Relaxed structures from a DFT study of a free-standing (110) film of 4 cation layers cut from tetragonal (P42/nmc) ZrO2; indexed on a 3.6 × 3.6 × 5.2 Å cell, bare

They can include metastable forms, forms that only their symmetry keeps from distorting, and reference structures, such as a clean host or a free molecule. Many lattices were held, and may come from another functional. Learned potentials proposed many of the starting structures, and made any amorphous part.

A film (16 O and 8 Zr atoms), relaxed in r2SCAN+rVV10:
24
Lattice="5.0837 0 0 0 5.2038 0 0 0 24" pbc="T T F"
O 1.811 4.004 6.984
O 4.17 1.449 7.206
Zr 0.575 2.735 7.89
Zr 2.983 0.095 8.074
O 4.398 4.005 8.703
O 1.45 1.221 8.992
O 1.726 3.774 9.605
O 3.827 0.987 9.941
Zr 0.279 4.931 10.506
Zr 2.589 2.314 10.814
O 4.109 3.605 11.371
O 1.065 1.218 11.745
O 1.415 3.857 12.256
O 3.456 1.469 12.63
Zr 4.976 2.761 13.187
Zr 2.202 0.146 13.493
O 3.735 4.086 14.06
O 0.753 1.299 14.395
O 1.027 3.849 15.008
O 3.163 1.066 15.299
Zr 4.578 4.974 15.926
Zr 1.901 2.335 16.11
O 3.39 3.621 16.795
O 0.666 1.066 17.016

A film (16 O and 8 Zr atoms), relaxed in r2SCAN+rVV10 with its symmetry held:
24
Lattice="5.0837 0 0 0 5.2038 0 0 0 23.7" pbc="T T F"
O 1.286 1.321 7.003
O 3.797 3.883 7.003
Zr 2.542 0 7.875
Zr 0 2.602 8.034
O 3.848 1.102 8.962
O 1.236 4.102 8.962
O 1.183 1.573 9.532
O 3.901 3.63 9.532
Zr 0 0 10.493
Zr 2.542 2.602 10.625
O 1.271 0.921 11.85
O 3.813 1.553 11.85
O 1.271 3.65 11.85
O 3.813 4.283 11.85
Zr 0 2.602 13.075
Zr 2.542 0 13.207
O 1.359 1.573 14.168
O 3.725 3.63 14.168
O 3.778 1.102 14.738
O 1.306 4.102 14.738
Zr 2.542 2.602 15.666
Zr 0 0 15.825
O 1.256 1.321 16.697
O 3.828 3.883 16.697

A film (16 O and 8 Zr atoms), relaxed in r2SCAN+rVV10:
24
Lattice="5.0837 0 0 0 5.2038 0 0 0 23.9" pbc="T T F"
O 3.757 4.081 6.983
O 1.323 1.708 7.376
Zr 2.584 0.097 7.984
Zr 4.988 2.879 8.161
O 0.894 4.584 8.777
O 3.717 1.391 9.105
O 3.503 4.015 9.553
O 0.775 2.309 10.05
Zr 5.058 0.237 10.495
Zr 2.622 2.609 10.801
O 1.85 0.48 11.26
O 4.364 4.14 11.962
O 4.017 1.479 12.054
O 1.785 3.394 12.474
Zr 2.791 5.176 13.104
Zr 0.058 2.682 13.373
O 1.385 1.173 13.952
O 3.664 3.728 14.376
O 3.865 1.084 14.862
O 1.033 3.579 15.116
Zr 2.416 2.26 15.8
Zr 4.816 4.815 15.98
O 1.189 0.928 16.677
O 3.604 3.522 16.917
